Relaxed crystal structures

MgSc2ZrO6 (R3), relaxed in r2SCAN:
{"group": "R3", "cell": {"a": 5.324, "c": 14.202}, "sites": [["Sc", "3a", 0, 0, 0], ["Sc", "3a", 0, 0, 0.2125], ["Mg", "3a", 0, 0, 0.5024], ["Zr", "3a", 0, 0, 0.7143], ["O", "9b", 0.0346, 0.3647, 0.7736], ["O", "9b", 0.0337, 0.6666, 0.2748]]}

MgSc2ZrO6 (R3), relaxed in r2SCANh:
{"group": "R3", "cell": {"a": 5.313, "c": 14.172}, "sites": [["Sc", "3a", 0, 0, 0], ["Sc", "3a", 0, 0, 0.2123], ["Mg", "3a", 0, 0, 0.5022], ["Zr", "3a", 0, 0, 0.7139], ["O", "9b", 0.0348, 0.3647, 0.7734], ["O", "9b", 0.0338, 0.6665, 0.2747]]}

YMgScZrO6 (R3), relaxed in r2SCAN:
{"group": "R3", "cell": {"a": 5.455, "c": 14.304}, "sites": [["Y", "3a", 0, 0, 0], ["Sc", "3a", 0, 0, 0.2197], ["Mg", "3a", 0, 0, 0.5128], ["Zr", "3a", 0, 0, 0.7244], ["O", "9b", 0.0354, 0.3545, 0.7863], ["O", "9b", 0.0614, 0.6992, 0.2851]]}

YMgScZrO6 (R3), relaxed in r2SCAN:
{"group": "R3", "cell": {"a": 5.431, "c": 14.468}, "sites": [["Sc", "3a", 0, 0, 0], ["Mg", "3a", 0, 0, 0.2126], ["Y", "3a", 0, 0, 0.4941], ["Zr", "3a", 0, 0, 0.7088], ["O", "9b", 0.0607, 0.3605, 0.7728], ["O", "9b", 0.0323, 0.6705, 0.2766]]}

Y2MgZrO6 (R3), relaxed in r2SCAN:
{"group": "R3", "cell": {"a": 5.536, "c": 14.734}, "sites": [["Mg", "3a", 0, 0, 0], ["Y", "3a", 0, 0, 0.2154], ["Y", "3a", 0, 0, 0.4909], ["Zr", "3a", 0, 0, 0.7048], ["O", "9b", 0.0475, 0.3557, 0.7676], ["O", "9b", 0.033, 0.65, 0.2735]]}

MgZr2NbO3N3 (R3), relaxed in r2SCAN:
{"group": "R3", "cell": {"a": 5.388, "c": 14.422}, "sites": [["Mg", "3a", 0, 0, 0], ["Zr", "3a", 0, 0, 0.2126], ["Zr", "3a", 0, 0, 0.4976], ["Nb", "3a", 0, 0, 0.7213], ["N", "9b", 0.0326, 0.3427, 0.7761], ["O", "9b", 0.0441, 0.6759, 0.2744]]}

MgSc2ZrO6 (Ibca), relaxed in r2SCAN:
{"group": "Ibca", "cell": {"a": 9.819, "b": 9.817, "c": 9.824}, "sites": [["Mg", "8b", 0.25, 0.25, 0.25], ["Zr", "8c", 0.9638, 0, 0.25], ["Sc", "8d", 0.25, 0.9641, 0], ["Sc", "8e", 0, 0.25, 0.9647], ["O", "16f", 0.3933, 0.152, 0.3799], ["O", "16f", 0.3808, 0.3925, 0.1547], ["O", "16f", 0.1528, 0.3812, 0.3926]]}
